Relaxed crystal structures

GeAs2Se5 (P4/mmm), relaxed in r2SCAN+rVV10:
{"group": "P4/mmm", "cell": {"a": 3.886, "c": 11.403}, "sites": [["Ge", "1a", 0, 0, 0], ["As", "2h", 0.5, 0.5, 0.2448], ["Se", "1b", 0, 0, 0.5], ["Se", "1c", 0.5, 0.5, 0], ["Se", "1d", 0.5, 0.5, 0.5], ["Se", "2g", 0, 0, 0.2373]]}

GeAs2Se5 (P21), relaxed in r2SCAN+rVV10:
{"group": "P2_1", "cell": {"a": 19.026, "b": 3.807, "c": 5.908, "beta": 100.94}, "sites": [["Ge", "2a", 0.2479, 0.026, 0.0457], ["As", "2a", 0.0817, 0.4695, 0.0325], ["As", "2a", 0.4236, 0.5886, 0.0594], ["Se", "2a", 0.023, 1.0195, 0.2636], ["Se", "2a", 0.1387, 0.0364, 0.781], ["Se", "2a", 0.26, 0.5256, 0.3058], ["Se", "2a", 0.3375, 0.0284, 0.8186], ["Se", "2a", 0.5176, 1.0398, 0.2631]]}

GeAs2Se5 (R-3m), no spin, relaxed in r2SCAN+rVV10:
{"group": "R-3m", "cell": {"a": 3.696, "c": 46.458}, "sites": [["Ge", "3a", 0, 0, 0], ["As", "6c", 0, 0, 0.1283], ["Se", "6c", 0, 0, 0.365], ["Se", "6c", 0, 0, 0.2369], ["Se", "3b", 0, 0, 0.5]]}

GeAs2Se5 (P1), no spin, relaxed in r2SCAN+rVV10:
{"group": "P1", "cell": {"a": 7.091, "b": 6.322, "c": 6.532, "alpha": 63.54, "beta": 69.36, "gamma": 74.33}, "sites": [["Ge", "1a", 0, 0, 0], ["As", "1a", 0.4823, 0.9965, 0.0355], ["As", "1a", 0.1141, 0.3178, 0.2792], ["Se", "1a", 0.9771, 0.6678, 0.3677], ["Se", "1a", 0.3348, 1.0132, 0.7433], ["Se", "1a", 0.8599, 0.3396, 0.0964], ["Se", "1a", 0.8131, 1.0091, 0.7575], ["Se", "1a", 0.4109, 0.4191, -0.0493]]}

GeAs2Se5 (P21), relaxed in r2SCAN+rVV10:
{"group": "P2_1", "cell": {"a": 15.23, "b": 3.795, "c": 7.492, "beta": 97.1}, "sites": [["Ge", "2a", 0.236, 0, 0.6649], ["As", "2a", 0.0835, 0.3949, 0.9065], ["As", "2a", 0.4112, 0.4832, 0.8961], ["Se", "2a", 0.0741, -0.0453, 0.16], ["Se", "2a", 0.0818, -0.0239, 0.6382], ["Se", "2a", 0.2946, 0.5022, 0.5141], ["Se", "2a", 0.2916, 0.017, 0.975], ["Se", "2a", 0.5199, 0.0091, 0.794]]}

GeAs2Se5 (C2), relaxed in r2SCAN+rVV10:
{"group": "C2", "cell": {"a": 18.281, "b": 3.789, "c": 19.055, "beta": 140.39}, "sites": [["Ge", "4c", 0.2321, 0, 0.2421], ["As", "4c", 0.2246, 0.4464, 0.0616], ["As", "4c", 0.2314, 0.5417, 0.4071], ["Se", "4c", 0.118, 0.9896, 0.9025], ["Se", "4c", 0.345, 0, 0.2231], ["Se", "4c", 0.1021, 0.4992, 0.1493], ["Se", "4c", 0.3576, -0.0077, 0.4308], ["Se", "4c", 0.1176, 0.0062, 0.3964]]}

GeAs2Se5 (P2), relaxed in r2SCAN+rVV10:
{"group": "P2", "cell": {"a": 5.197, "b": 5.596, "c": 7.959, "beta": 102.83}, "sites": [["Ge", "1a", 0, 0, 0], ["As", "2e", 0.3247, 0.9393, 0.6621], ["Se", "1d", 0.5, 0.2344, 0.5], ["Se", "2e", 0.2059, 0.2549, 0.8325], ["Se", "2e", 0.284, 0.7258, 0.1783]]}

GeAs2Se5 (P-421m), no spin, relaxed in r2SCAN+rVV10:
{"group": "P-42_1m", "cell": {"a": 9.676, "c": 4.885}, "sites": [["Ge", "2a", 0, 0, 0], ["As", "4e", 0.1443, 0.6443, 0.0186], ["Se", "2c", 0, 0.5, 0.3108], ["Se", "8f", 0.1343, 0.8573, 0.2865]]}

GeAs2Se5 (P1), relaxed in r2SCAN+rVV10:
{"group": "P1", "cell": {"a": 19.237, "b": 3.857, "c": 5.807, "alpha": 90.53, "beta": 101.69, "gamma": 90.51}, "sites": [["Ge", "1a", 0.254, 0.02, 0.107], ["Ge", "1a", 0.4508, 0.026, 0.2133], ["As", "1a", 0.0912, 0.43, 0.0289], ["As", "1a", 0.6287, 0.4094, 0.1943], ["As", "1a", 0.9305, 0.8863, 0.936], ["As", "1a", 0.7684, 0.896, 1.0104], ["Se", "1a", 0.0302, -0.001, 0.2499], ["Se", "1a", 0.7281, 0.0035, 0.369], ["Se", "1a", 0.1535, 0.0204, 0.7949], ["Se", "1a", 0.5367, 0, 0.9732], ["Se", "1a", 0.9902, 0.4815, 0.7101], ["Se", "1a", 0.6694, 0.4927, 0.835], ["Se", "1a", 0.868, 0.53, 0.1973], ["Se", "1a", 0.2518, 0.5218, 0.3632], ["Se", "1a", 0.4644, 0.5273, 0.4725], ["Se", "1a", 0.3488, 0.0194, 0.9073]]}

GeAs2Se5 (C2), relaxed in r2SCAN+rVV10:
{"group": "C2", "cell": {"a": 14.256, "b": 3.816, "c": 15.205, "beta": 91.74}, "sites": [["Ge", "4c", 0.077, 0, 0.2521], ["As", "4c", 0.2007, 0.3875, 0.0871], ["As", "4c", 0.1977, 0.4804, 0.4147], ["Se", "4c", 0.3333, 0.9571, 0.0675], ["Se", "4c", 0.0596, 0.9786, 0.0991], ["Se", "4c", 1.0006, 0.5034, 0.3196], ["Se", "4c", 0.2394, 0.0174, 0.2915], ["Se", "4c", 0.1416, 0.0072, 0.526]]}

GeAs2Se5 (P21/c), relaxed in r2SCAN+rVV10:
{"group": "P2_1/a", "cell": {"a": 14.296, "b": 3.811, "c": 15.197, "beta": 91.72}, "sites": [["Ge", "4e", 0.0773, -0.012, 0.2519], ["As", "4e", 0.2007, 0.3825, 0.0872], ["As", "4e", 0.1977, 0.4702, 0.4146], ["Se", "4e", 0.3327, 0.9467, 0.0676], ["Se", "4e", 0.06, 0.9675, 0.0988], ["Se", "4e", 0.001, 0.4905, 0.3195], ["Se", "4e", 0.2393, 0.0055, 0.2914], ["Se", "4e", 0.1419, -0.0032, 0.5263]]}

GeAs2Se5 (P21/c), relaxed in r2SCAN+rVV10:
{"group": "P2_1/c", "cell": {"a": 9.372, "b": 9.561, "c": 12.995, "beta": 131.09}, "sites": [["Ge", "4e", 0.1435, 0.228, 0.4402], ["As", "4e", 0.1328, 0.6277, 0.971], ["As", "4e", 0.2485, 0.5825, 0.3576], ["Se", "4e", 0.084, 0.125, 0.2477], ["Se", "4e", 0.1585, 0.717, 0.6304], ["Se", "4e", 0.3124, 0.0702, 0.6255], ["Se", "4e", 0.3359, 0.071, 0.044], ["Se", "4e", 0.4042, 0.7195, 0.0114]]}
